Relaxed surfaces of In3Te4 (P-3m1)

Miller indices refer to the conventional cell with roughly a = 4.3 Å, c = 15.1 Å. A slab's termination, or an adsorbate's site, needn't be the most stable one. Unless it was free, the lattice is the bulk crystal's, which may come from another functional.

A (0001) slab (In3Te4), relaxed in r2SCAN+rVV10:
7
Lattice="4.418 0 0 -2.209 3.8261 0 0 0 25.7806" pbc="T T F"
Te 0 2.551 7.179
In 2.209 1.275 8.467
Te 2.209 1.275 11.227
In 0 0 12.89
Te 0 2.551 14.553
In 0 2.551 17.313
Te 2.209 1.275 18.601
